Relaxed structures from a DFT study of Al at the coincidence interface of Cu(111) with C-terminated 3C-SiC(-1-1-1)

They can include metastable forms and reference structures, such as a clean host or a free molecule. Learned potentials proposed many of the starting structures, and made any amorphous part.

A periodic cell (AlC36Cu90Si36), relaxed in r2SCAN with the first 31 atoms held:
163
Lattice="8.8487 2.1895 0 -6.3205 6.5684 0 0 0 24.6943" pbc="T T T"
C 0.001 0.001 20.831
C 5.888 1.471 20.833
C -2.095 2.19 20.832
C 0.859 2.926 20.833
C 3.794 3.65 20.831
C -1.263 5.11 20.837
C 1.683 5.849 20.832
C 4.634 6.554 20.833
C -3.376 7.291 20.832
Si -0.4 1.711 21.481
Si 2.542 2.426 21.503
Si 5.48 3.178 21.503
Si -2.523 3.886 21.495
Si 0.427 4.63 21.495
Si 3.36 5.346 21.503
Si -4.638 6.063 21.481
Si -1.692 6.813 21.495
Si 1.25 7.556 21.481
Cu 0.001 0.001 23.526
Cu -1.202 2.199 23.702
Cu 1.297 2.203 23.661
Cu 3.759 2.185 23.695
Cu 6.296 2.212 23.661
Cu 2.542 4.413 23.695
Cu 5.08 4.353 23.695
Cu -3.814 6.512 23.702
Cu 3.789 6.536 23.661
Cu 1.228 6.618 23.702
Cu -2.509 4.327 23.794
Cu 0.038 4.422 23.794
Cu -1.317 6.581 23.794
Cu 0.02 1.454 1.05
Cu 2.542 1.449 1.088
Cu 5.062 1.484 1.11
Cu -1.247 3.649 1.12
Cu 1.285 3.639 1.108
Cu 3.796 3.652 1.107
Cu 6.33 3.667 1.091
Cu -5.068 5.829 1.05
Cu -2.534 5.83 1.119
Cu 2.516 5.838 1.089
Cu 5.041 5.831 1.109
Cu 0 5.854 1.12
Cu 1.265 8.049 1.053
Cu 1.274 0.725 3.13
Cu 7.6 2.927 3.133
Cu 2.53 7.304 3.134
Cu -2.522 2.927 3.162
Cu 0.017 2.913 3.152
Cu 2.546 2.912 3.158
Cu 5.071 2.935 3.162
Cu -3.797 5.107 3.152
Cu -1.256 5.113 3.166
Cu 1.272 5.107 3.161
Cu 3.788 5.11 3.163
Cu -2.515 7.302 3.161
Cu 0.013 7.314 3.156
Cu 0.015 0.003 5.204
Cu -1.249 2.196 5.212
Cu 1.284 2.185 5.208
Cu 3.818 2.193 5.218
Cu 6.342 2.203 5.215
Cu -2.519 4.388 5.216
Cu 0.011 4.379 5.215
Cu 2.539 4.373 5.219
Cu 5.068 4.391 5.221
Cu -3.778 6.569 5.207
Cu -1.245 6.575 5.218
Cu 1.278 6.571 5.215
Cu 3.798 6.571 5.215
Cu 0.014 1.46 7.263
Cu 2.556 1.458 7.268
Cu 5.092 1.465 7.28
Cu 1.271 3.643 7.274
Cu -1.258 3.658 7.281
Cu 3.816 3.655 7.282
Cu 6.337 3.663 7.28
Cu -5.039 5.843 7.268
Cu 0.021 5.835 7.283
Cu 2.543 5.834 7.277
Cu -2.505 5.851 7.28
Cu 5.069 5.853 7.28
Cu 1.288 8.031 7.271
Cu 1.276 0.737 9.336
Cu -0.029 2.907 9.34
Cu 7.596 2.914 9.336
Cu -3.762 5.154 9.338
Cu 0.056 7.28 9.343
Cu 2.562 7.298 9.336
Cu -2.544 2.945 9.353
Al 2.551 2.915 9.374
Cu 5.099 2.929 9.36
Cu -1.24 5.112 9.353
Cu 1.284 5.084 9.358
Cu 3.814 5.13 9.358
Cu -2.46 7.316 9.356
Cu 6.33 2.081 11.39
Cu -1.372 2.157 11.381
Cu 1.169 2.247 11.398
Cu -0.038 4.352 11.444
Cu -2.503 4.454 11.434
Cu -1.183 6.539 11.442
Cu 1.377 6.49 11.385
Cu -6.308 6.57 11.354
Cu 3.92 6.631 11.386
Cu -3.743 6.702 11.383
Cu 3.806 2.216 11.494
Cu 2.574 4.391 11.488
Cu 5.069 4.37 11.485
C 3.793 3.651 13.241
C -1.261 5.112 13.233
C 0.002 0.003 13.334
C 2.959 0.749 13.29
C 0.829 2.929 13.291
C -4.198 4.391 13.287
C 6.726 4.38 13.284
C 1.699 5.825 13.288
C -0.418 8.013 13.285
Si -0.429 1.702 13.883
Si 2.518 2.443 13.882
Si 5.479 3.151 13.876
Si -2.522 3.892 13.892
Si 0.425 4.629 13.896
Si 3.386 5.36 13.879
Si -4.631 6.094 13.88
Si -1.687 6.812 13.895
Si 1.274 7.537 13.88
C -0.426 1.709 15.794
C 2.529 2.441 15.786
C 5.475 3.161 15.783
C -2.522 3.898 15.792
C 0.418 4.626 15.795
C 3.379 5.352 15.785
C -4.627 6.087 15.793
C -1.682 6.809 15.794
C 1.265 7.537 15.793
Si 1.263 1.22 16.41
Si 4.212 1.947 16.412
Si 7.164 2.675 16.409
Si -0.841 3.408 16.421
Si 2.109 4.142 16.413
Si 5.062 4.865 16.411
Si -2.948 5.597 16.42
Si 0.002 6.328 16.421
Si 2.954 7.058 16.409
C 1.265 1.219 18.308
C 4.211 1.946 18.309
C 7.164 2.677 18.308
C -0.837 3.409 18.315
C 2.11 4.142 18.309
C 5.062 4.864 18.308
C -2.948 5.593 18.315
C -0.002 6.329 18.315
C 2.952 7.056 18.308
Si 0.001 0.002 18.927
Si 5.897 1.466 18.937
Si -2.099 2.191 18.936
Si 0.85 2.922 18.936
Si 3.794 3.651 18.935
Si -1.262 5.11 18.945
Si 1.684 5.846 18.937
Si 4.635 6.564 18.936
Si -3.372 7.295 18.936

A periodic cell (AlC36Cu90Si36), relaxed in r2SCAN with the first 31 atoms held:
163
Lattice="8.8487 2.1895 0 -6.3205 6.5684 0 0 0 24.6943" pbc="T T T"
C 0.001 0.001 20.831
C 5.888 1.471 20.833
C -2.095 2.19 20.832
C 0.859 2.926 20.833
C 3.794 3.65 20.831
C -1.263 5.11 20.837
C 1.683 5.849 20.832
C 4.634 6.554 20.833
C -3.376 7.291 20.832
Si -0.4 1.711 21.481
Si 2.542 2.426 21.503
Si 5.48 3.178 21.503
Si -2.523 3.886 21.495
Si 0.427 4.63 21.495
Si 3.36 5.346 21.503
Si -4.638 6.063 21.481
Si -1.692 6.813 21.495
Si 1.25 7.556 21.481
Cu 0.001 0.001 23.526
Cu -1.202 2.199 23.702
Cu 1.297 2.203 23.661
Cu 3.759 2.185 23.695
Cu 6.296 2.212 23.661
Cu 2.542 4.413 23.695
Cu 5.08 4.353 23.695
Cu -3.814 6.512 23.702
Cu 3.789 6.536 23.661
Cu 1.228 6.618 23.702
Cu -2.509 4.327 23.794
Cu 0.038 4.422 23.794
Cu -1.317 6.581 23.794
Cu 0.019 1.452 1.048
Cu 2.54 1.448 1.088
Cu 5.061 1.482 1.11
Cu -1.249 3.646 1.119
Cu 1.284 3.637 1.11
Cu 3.795 3.65 1.108
Cu 6.328 3.664 1.088
Cu -5.07 5.827 1.05
Cu -2.535 5.828 1.119
Cu 2.514 5.836 1.091
Cu 5.039 5.83 1.11
Cu -0.002 5.851 1.12
Cu 1.264 8.046 1.052
Cu 1.272 0.723 3.13
Cu 7.598 2.923 3.13
Cu 2.529 7.301 3.135
Cu -2.527 2.92 3.161
Cu 0.014 2.908 3.152
Cu 2.544 2.909 3.161
Cu 5.069 2.931 3.162
Cu -3.799 5.105 3.154
Cu -1.259 5.106 3.167
Cu 1.268 5.103 3.164
Cu 3.785 5.106 3.165
Cu -2.516 7.299 3.158
Cu 0.012 7.309 3.154
Cu -1.254 2.188 5.211
Cu 1.279 2.183 5.209
Cu 3.816 2.188 5.217
Cu 6.342 2.196 5.208
Cu -2.525 4.377 5.214
Cu 0.007 4.37 5.219
Cu 2.534 4.368 5.227
Cu 5.061 4.383 5.224
Cu -6.306 6.569 5.201
Cu -3.779 6.568 5.206
Cu -1.246 6.568 5.213
Cu 1.279 6.566 5.216
Cu 3.795 6.566 5.217
Cu 0.012 1.456 7.265
Cu 2.548 1.462 7.267
Cu 5.092 1.461 7.273
Cu -1.263 3.645 7.282
Cu 1.269 3.635 7.285
Cu 3.805 3.648 7.288
Cu 6.331 3.653 7.276
Cu -5.043 5.839 7.265
Cu -2.508 5.838 7.271
Cu 0.023 5.824 7.28
Cu 2.541 5.825 7.284
Cu 5.062 5.842 7.287
Cu 1.289 8.025 7.265
Cu 1.267 0.737 9.337
Cu -0.02 2.897 9.338
Cu 7.588 2.908 9.33
Cu -3.774 5.134 9.347
Cu 0.061 7.269 9.34
Cu 2.558 7.287 9.336
Cu -2.545 2.934 9.354
Cu 2.538 2.918 9.361
Cu 5.082 2.934 9.358
Cu -1.238 5.094 9.358
Cu 1.285 5.066 9.359
Cu 3.802 5.11 9.363
Al -2.478 7.313 9.367
Cu -1.371 2.146 11.379
Cu 6.319 2.068 11.388
Cu 1.18 2.244 11.39
Cu -0.031 4.333 11.443
Cu -2.509 4.435 11.445
Cu 1.372 6.475 11.382
Cu 3.907 6.611 11.392
Cu -3.762 6.678 11.396
Cu 2.532 8.75 11.35
Cu 3.786 2.203 11.491
Cu 2.574 4.377 11.483
Cu 5.064 4.353 11.479
Cu -1.183 6.516 11.454
C 3.796 3.652 13.24
C -1.26 5.113 13.236
C 0.004 0.004 13.332
C 2.961 0.751 13.289
C 0.83 2.931 13.284
C -4.196 4.394 13.289
C 6.728 4.382 13.284
C 1.699 5.828 13.288
C -0.416 8.014 13.287
Si -0.428 1.704 13.879
Si 2.519 2.446 13.879
Si 5.479 3.153 13.876
Si -2.521 3.894 13.895
Si 0.426 4.631 13.895
Si 3.387 5.36 13.877
Si -4.631 6.095 13.885
Si -1.686 6.815 13.899
Si 1.275 7.539 13.881
C -0.424 1.71 15.792
C 2.529 2.442 15.785
C 5.476 3.162 15.783
C -2.521 3.899 15.793
C 0.419 4.627 15.794
C 3.379 5.353 15.784
C -4.626 6.089 15.795
C -1.682 6.811 15.796
C 1.267 7.538 15.793
Si 1.264 1.222 16.409
Si 4.213 1.949 16.412
Si 7.165 2.676 16.408
Si -0.839 3.408 16.421
Si 2.11 4.143 16.412
Si 5.062 4.866 16.411
Si -2.947 5.598 16.422
Si 0.003 6.329 16.422
Si 2.955 7.059 16.409
C 1.266 1.22 18.308
C 4.211 1.947 18.309
C 7.164 2.678 18.307
C -0.836 3.41 18.315
C 2.11 4.143 18.309
C 5.062 4.864 18.308
C -2.948 5.593 18.315
C -0.001 6.33 18.315
C 2.953 7.056 18.308
Si 0.002 0.002 18.927
Si 5.897 1.466 18.936
Si -2.099 2.191 18.936
Si 0.851 2.923 18.936
Si 3.794 3.651 18.936
Si -1.262 5.111 18.945
Si 1.685 5.846 18.937
Si 4.635 6.565 18.937
Si -3.372 7.295 18.936

A periodic cell (C36Cu91Si36), relaxed in r2SCAN with the first 31 atoms held:
163
Lattice="8.8487 2.1895 0 -6.3205 6.5684 0 0 0 24.6943" pbc="T T T"
C 0.001 0.001 20.831
C 5.888 1.471 20.833
C -2.095 2.19 20.832
C 0.859 2.926 20.833
C 3.794 3.65 20.831
C -1.263 5.11 20.837
C 1.683 5.849 20.832
C 4.634 6.554 20.833
C -3.376 7.291 20.832
Si -0.4 1.711 21.481
Si 2.542 2.426 21.503
Si 5.48 3.178 21.503
Si -2.523 3.886 21.495
Si 0.427 4.63 21.495
Si 3.36 5.346 21.503
Si -4.638 6.063 21.481
Si -1.692 6.813 21.495
Si 1.25 7.556 21.481
Cu 0.001 0.001 23.526
Cu -1.202 2.199 23.702
Cu 1.297 2.203 23.661
Cu 3.759 2.185 23.695
Cu 6.296 2.212 23.661
Cu 2.542 4.413 23.695
Cu 5.08 4.353 23.695
Cu -3.814 6.512 23.702
Cu 3.789 6.536 23.661
Cu 1.228 6.618 23.702
Cu -2.509 4.327 23.794
Cu 0.038 4.422 23.794
Cu -1.317 6.581 23.794
Cu 2.542 1.448 1.092
Cu 0.021 1.453 1.053
Cu 5.062 1.483 1.112
Cu -1.247 3.647 1.122
Cu 1.285 3.637 1.111
Cu 3.796 3.651 1.111
Cu 6.33 3.666 1.093
Cu -5.068 5.828 1.053
Cu -2.533 5.83 1.122
Cu 2.516 5.837 1.092
Cu 5.041 5.831 1.113
Cu -0.001 5.853 1.122
Cu 1.265 8.048 1.053
Cu 1.274 0.723 3.135
Cu 7.599 2.923 3.135
Cu 2.531 7.302 3.136
Cu -2.523 2.924 3.167
Cu 0.017 2.908 3.157
Cu 2.546 2.909 3.166
Cu 5.071 2.933 3.167
Cu -3.796 5.107 3.159
Cu -1.254 5.108 3.173
Cu 1.272 5.103 3.166
Cu 3.788 5.107 3.168
Cu -2.513 7.3 3.167
Cu 0.014 7.311 3.158
Cu -1.254 2.188 5.217
Cu 1.283 2.18 5.219
Cu 3.817 2.189 5.228
Cu 6.339 2.196 5.217
Cu -2.521 4.383 5.224
Cu 0.011 4.369 5.225
Cu 2.538 4.368 5.23
Cu 5.063 4.386 5.229
Cu -6.306 6.568 5.206
Cu -3.777 6.57 5.217
Cu -1.242 6.568 5.223
Cu 1.279 6.565 5.217
Cu 3.797 6.569 5.219
Cu 0.012 1.456 7.271
Cu 2.556 1.461 7.284
Cu 5.089 1.458 7.289
Cu -1.259 3.648 7.289
Cu 1.277 3.633 7.289
Cu 3.81 3.646 7.296
Cu 6.329 3.653 7.286
Cu -5.038 5.843 7.27
Cu -2.502 5.847 7.287
Cu 0.026 5.824 7.287
Cu 2.546 5.826 7.284
Cu 5.066 5.847 7.289
Cu 1.288 8.023 7.27
Cu 1.284 0.742 9.335
Cu -0.012 2.904 9.342
Cu 7.596 2.909 9.335
Cu -3.762 5.145 9.342
Cu 0.054 7.273 9.342
Cu 2.566 7.291 9.335
Cu -2.539 2.934 9.36
Cu 2.552 2.911 9.363
Cu 5.082 2.921 9.364
Cu -1.239 5.109 9.357
Cu 1.293 5.069 9.358
Cu 3.812 5.108 9.363
Cu -2.474 7.319 9.359
Cu -6.301 6.566 11.349
Cu 6.334 2.077 11.386
Cu -1.355 2.153 11.383
Cu 1.194 2.251 11.388
Cu -0.028 4.347 11.439
Cu -2.498 4.444 11.437
Cu -1.185 6.535 11.441
Cu 1.378 6.482 11.38
Cu 3.92 6.616 11.385
Cu -3.743 6.687 11.381
Cu 3.797 2.209 11.481
Cu 2.583 4.383 11.476
Cu 5.077 4.355 11.482
C 3.796 3.651 13.235
C -1.26 5.111 13.231
C 0.003 0.003 13.33
C 2.961 0.748 13.284
C 0.829 2.929 13.282
C -4.196 4.392 13.286
C 6.727 4.38 13.281
C 1.699 5.826 13.285
C -0.416 8.012 13.281
Si -0.428 1.702 13.878
Si 2.52 2.444 13.873
Si 5.48 3.151 13.873
Si -2.521 3.892 13.891
Si 0.426 4.629 13.892
Si 3.387 5.36 13.874
Si -4.63 6.094 13.878
Si -1.686 6.812 13.891
Si 1.275 7.537 13.878
C -0.425 1.709 15.79
C 2.529 2.441 15.781
C 5.476 3.161 15.78
C -2.521 3.898 15.791
C 0.419 4.626 15.791
C 3.379 5.352 15.782
C -4.626 6.088 15.791
C -1.681 6.809 15.791
C 1.266 7.537 15.791
Si 1.264 1.221 16.407
Si 4.213 1.947 16.409
Si 7.165 2.675 16.407
Si -0.84 3.408 16.419
Si 2.11 4.142 16.41
Si 5.062 4.865 16.409
Si -2.948 5.597 16.419
Si 0.003 6.328 16.419
Si 2.955 7.058 16.407
C 1.266 1.219 18.306
C 4.211 1.946 18.307
C 7.164 2.677 18.306
C -0.837 3.409 18.314
C 2.11 4.142 18.307
C 5.062 4.864 18.307
C -2.948 5.593 18.313
C -0.001 6.329 18.314
C 2.953 7.056 18.306
Si 0.002 0.002 18.926
Si 5.897 1.466 18.936
Si -2.099 2.191 18.936
Si 0.851 2.922 18.936
Si 3.794 3.651 18.935
Si -1.262 5.11 18.944
Si 1.685 5.845 18.936
Si 4.635 6.564 18.936
Si -3.372 7.295 18.936

A slab (AlC36Cu91Si36, net moment 5.9 μB), relaxed in r2SCAN with the first 31 atoms held:
164
Lattice="8.8487 2.1895 0 -6.3205 6.5684 0 0 0 35.66" pbc="T T F"
C 0.001 0 13.914
C 5.888 1.47 13.917
C -2.095 2.189 13.915
C 0.859 2.925 13.917
C 3.794 3.649 13.915
C -1.263 5.109 13.92
C 1.683 5.848 13.915
C 4.634 6.553 13.917
C -3.376 7.29 13.915
Si -0.4 1.71 14.564
Si 2.542 2.425 14.586
Si 5.479 3.177 14.586
Si -2.523 3.885 14.578
Si 0.427 4.629 14.578
Si 3.36 5.345 14.586
Si -4.638 6.062 14.564
Si -1.692 6.812 14.578
Si 1.25 7.555 14.564
Cu 0.001 0 16.609
Cu 1.297 2.202 16.744
Cu 6.296 2.211 16.744
Cu 3.789 6.535 16.744
Cu -1.202 2.198 16.786
Cu 3.759 2.184 16.779
Cu 2.542 4.412 16.779
Cu 5.08 4.352 16.779
Cu -3.814 6.511 16.786
Cu 1.227 6.617 16.786
Cu -2.509 4.326 16.877
Cu 0.038 4.421 16.877
Cu -1.317 6.58 16.877
Al -0.841 3.407 5.27
C -2.051 2.242 6.325
C 0.772 2.941 6.325
C -1.245 5.037 6.325
C 0 0.005 6.538
C 3.793 3.654 6.468
C -4.207 4.378 6.538
C 1.684 5.836 6.538
C -3.373 7.296 6.468
C -0.416 8.027 6.468
Si 2.477 2.449 6.851
Si 5.518 3.2 6.851
Si -1.671 6.759 6.852
Si -0.417 1.692 7.039
Si -2.538 3.896 7.04
Si 0.432 4.632 7.04
Si 3.374 5.349 6.952
Si -4.631 6.085 6.952
Si 1.262 7.543 6.952
C 2.515 2.438 8.822
C 5.49 3.172 8.822
C -1.682 6.797 8.822
C -0.421 1.707 8.913
C -2.522 3.891 8.914
C 0.421 4.622 8.914
C 3.374 5.351 8.891
C -4.632 6.084 8.89
C 1.263 7.542 8.89
Si 4.214 1.946 9.433
Si 1.274 1.223 9.5
Si 7.155 2.678 9.5
Si -0.839 3.407 9.537
Si 2.113 4.128 9.502
Si 5.06 4.855 9.502
Si -2.942 5.602 9.503
Si -0.009 6.331 9.503
Si 2.951 7.056 9.503
C 1.27 1.218 11.392
C 4.212 1.946 11.355
C 7.16 2.676 11.392
C -0.837 3.407 11.413
C 2.112 4.136 11.394
C 5.06 4.858 11.394
C -2.947 5.596 11.394
C -0.005 6.331 11.394
C 2.951 7.055 11.394
Si 0.001 0.002 12.016
Si 5.891 1.466 12.019
Si -2.101 2.189 12.03
Si 0.853 2.92 12.03
Si 3.796 3.643 12.02
Si -1.263 5.112 12.035
Si 1.682 5.842 12.022
Si 4.636 6.563 12.023
Si -3.367 7.298 12.019
Cu 0.017 1.451 18.833
Cu -5.071 5.826 18.832
Cu 1.263 8.045 18.833
Cu 2.539 1.445 18.871
Cu 5.059 1.479 18.89
Cu -1.25 3.644 18.9
Cu 1.282 3.635 18.889
Cu 3.793 3.647 18.887
Cu 6.326 3.662 18.87
Cu -2.536 5.826 18.9
Cu -0.003 5.85 18.901
Cu 2.514 5.835 18.87
Cu 5.038 5.828 18.889
Cu 1.262 0.72 20.917
Cu -2.533 2.918 20.944
Cu 0.007 2.906 20.937
Cu 2.534 2.906 20.945
Cu 5.059 2.925 20.946
Cu 7.588 2.919 20.918
Cu -3.807 5.102 20.937
Cu 1.263 5.101 20.946
Cu 3.78 5.102 20.944
Cu -2.527 7.294 20.945
Cu 0.002 7.305 20.94
Cu 2.521 7.298 20.918
Cu -1.266 5.104 20.953
Cu -1.268 2.18 22.996
Cu 1.261 2.175 22.998
Cu 3.792 2.18 23.005
Cu 6.32 2.186 22.998
Cu -2.539 4.372 23.002
Cu -0.006 4.367 23.001
Cu 2.52 4.365 23.005
Cu 5.048 4.374 23.005
Cu -3.801 6.559 22.997
Cu -1.267 6.562 23.002
Cu 1.259 6.561 22.997
Cu 3.779 6.56 22.998
Cu 2.522 8.749 22.992
Cu -0.008 1.449 25.063
Cu 2.521 1.45 25.065
Cu 5.051 1.45 25.066
Cu -1.275 3.639 25.064
Cu 1.253 3.636 25.066
Cu 3.783 3.64 25.066
Cu 6.312 3.641 25.064
Cu -5.066 5.829 25.063
Cu -2.537 5.831 25.065
Cu -0.008 5.828 25.065
Cu 2.517 5.828 25.064
Cu 5.045 5.832 25.064
Cu 1.256 8.019 25.063
Cu 1.253 0.713 27.12
Cu -2.542 2.903 27.121
Cu -0.014 2.901 27.122
Cu 2.515 2.903 27.122
Cu 5.044 2.903 27.121
Cu 7.572 2.903 27.12
Cu -3.803 5.094 27.122
Cu -1.276 5.091 27.123
Cu 1.252 5.09 27.122
Cu 3.78 5.093 27.121
Cu -2.538 7.283 27.122
Cu -0.01 7.281 27.123
Cu 2.516 7.282 27.12
Cu -1.278 2.17 29.163
Cu 1.251 2.171 29.163
Cu 3.779 2.171 29.163
Cu 6.308 2.17 29.163
Cu -2.541 4.361 29.164
Cu -0.013 4.36 29.165
Cu 2.516 4.361 29.164
Cu 5.043 4.36 29.163
Cu -1.275 6.549 29.165
Cu 1.253 6.549 29.164
Cu -3.804 6.551 29.163
Cu 3.781 6.551 29.163
Cu 2.516 8.739 29.162

A slab (AlC36Cu90Si36, net moment 8.8 μB), relaxed in r2SCAN with the first 31 atoms held:
163
Lattice="8.8487 2.1895 0 -6.3205 6.5684 0 0 0 35.66" pbc="T T F"
C 0.001 0 13.914
C 5.888 1.47 13.917
C -2.095 2.189 13.915
C 0.859 2.925 13.917
C 3.794 3.649 13.915
C -1.263 5.109 13.92
C 1.683 5.848 13.915
C 4.634 6.553 13.917
C -3.376 7.29 13.915
Si -0.4 1.71 14.564
Si 2.542 2.425 14.586
Si 5.479 3.177 14.586
Si -2.523 3.885 14.578
Si 0.427 4.629 14.578
Si 3.36 5.345 14.586
Si -4.638 6.062 14.564
Si -1.692 6.812 14.578
Si 1.25 7.555 14.564
Cu 0.001 0 16.609
Cu 1.297 2.202 16.744
Cu 6.296 2.211 16.744
Cu 3.789 6.535 16.744
Cu -1.202 2.198 16.786
Cu 3.759 2.184 16.779
Cu 2.542 4.412 16.779
Cu 5.08 4.352 16.779
Cu -3.814 6.511 16.786
Cu 1.227 6.617 16.786
Cu -2.509 4.326 16.877
Cu 0.038 4.421 16.877
Cu -1.317 6.58 16.877
C 2.951 0.73 6.502
C -2.105 2.188 6.502
C 0.844 2.919 6.502
C 3.794 3.648 6.502
C -4.211 4.378 6.502
C -1.262 5.108 6.503
C 1.688 5.838 6.502
C -6.319 6.568 6.502
C -0.42 8.027 6.502
Si -0.42 1.702 6.937
Si 2.53 2.433 6.938
Si 5.479 3.162 6.938
Si -2.526 3.891 6.938
Si 0.423 4.622 6.938
Si 3.373 5.351 6.938
Si -4.633 6.081 6.937
Si -1.684 6.811 6.938
Si 1.266 7.541 6.937
C -0.42 1.703 8.881
C 2.529 2.433 8.882
C 5.479 3.161 8.882
C -2.526 3.891 8.882
C 0.423 4.623 8.882
C 3.374 5.352 8.882
C -4.633 6.082 8.881
C -1.685 6.811 8.882
C 1.266 7.541 8.881
Si 1.266 1.216 9.496
Si 4.214 1.945 9.498
Si 7.165 2.676 9.496
Si -0.839 3.406 9.498
Si 2.109 4.137 9.498
Si 5.059 4.864 9.498
Si -2.948 5.593 9.498
Si 0 6.326 9.498
Si 2.951 7.055 9.496
C 1.266 1.216 11.391
C 4.211 1.945 11.393
C 7.165 2.676 11.391
C -0.837 3.407 11.394
C 2.11 4.139 11.393
C 5.061 4.863 11.393
C -2.949 5.591 11.393
C -0.001 6.328 11.394
C 2.951 7.055 11.391
Si 0.001 0 12.016
Si 5.897 1.464 12.024
Si -2.099 2.19 12.023
Si 0.85 2.92 12.023
Si 3.794 3.649 12.024
Si -1.262 5.109 12.029
Si 1.684 5.843 12.023
Si 4.635 6.563 12.023
Si -3.372 7.293 12.023
Cu 0.017 1.451 18.832
Cu -5.071 5.827 18.832
Cu 1.262 8.045 18.832
Cu 2.538 1.446 18.87
Cu 5.058 1.479 18.889
Cu -1.25 3.644 18.899
Cu 1.282 3.636 18.888
Cu 3.792 3.648 18.888
Cu 6.326 3.662 18.87
Cu -2.537 5.827 18.9
Cu -0.004 5.85 18.9
Cu 2.513 5.836 18.871
Cu 5.037 5.829 18.889
Cu 1.261 0.721 20.917
Cu -2.532 2.919 20.943
Cu 0.008 2.908 20.936
Cu 2.535 2.908 20.944
Cu 5.06 2.926 20.945
Cu 7.59 2.92 20.917
Cu -3.807 5.103 20.937
Cu 1.263 5.103 20.945
Cu 3.781 5.104 20.945
Cu -2.527 7.295 20.944
Cu 0.002 7.306 20.939
Cu 2.521 7.3 20.918
Cu -1.266 5.104 20.951
Cu -1.267 2.181 22.996
Cu 1.26 2.176 22.997
Cu 3.792 2.18 23.002
Cu 6.322 2.186 22.997
Cu -2.539 4.371 23.001
Cu -0.008 4.369 23
Cu 2.519 4.367 23.004
Cu 5.05 4.375 23.004
Cu -3.801 6.559 22.995
Cu -1.267 6.562 23
Cu 1.259 6.562 22.998
Cu 3.779 6.56 23
Cu 2.523 8.75 22.995
Cu 2.519 1.449 25.059
Cu 5.053 1.45 25.06
Cu -0.006 1.451 25.066
Cu -1.275 3.64 25.069
Cu 1.251 3.64 25.064
Cu 3.784 3.641 25.06
Cu 6.316 3.642 25.062
Cu -5.065 5.827 25.068
Cu -2.539 5.829 25.064
Cu -0.01 5.829 25.067
Cu 2.516 5.828 25.068
Cu 5.046 5.831 25.067
Cu 1.258 8.02 25.068
Cu 1.254 0.715 27.122
Cu -2.543 2.902 27.125
Cu -0.011 2.905 27.125
Cu 2.518 2.904 27.116
Cu 5.041 2.904 27.116
Cu 7.571 2.907 27.126
Cu -3.802 5.096 27.127
Cu -1.279 5.097 27.125
Cu 1.25 5.092 27.128
Cu 3.779 5.096 27.123
Cu -2.539 7.29 27.117
Cu -0.01 7.285 27.124
Cu 2.517 7.284 27.127
Cu -1.278 2.175 29.164
Cu 1.244 2.172 29.177
Cu 6.31 2.174 29.179
Cu -2.54 4.361 29.164
Cu -0.016 4.362 29.166
Cu 2.512 4.365 29.179
Cu 5.042 4.367 29.179
Cu -3.806 6.548 29.177
Cu -1.272 6.548 29.179
Cu 1.253 6.551 29.166
Cu 3.78 6.555 29.166
Cu 2.513 8.74 29.165
Al 3.777 2.172 29.306
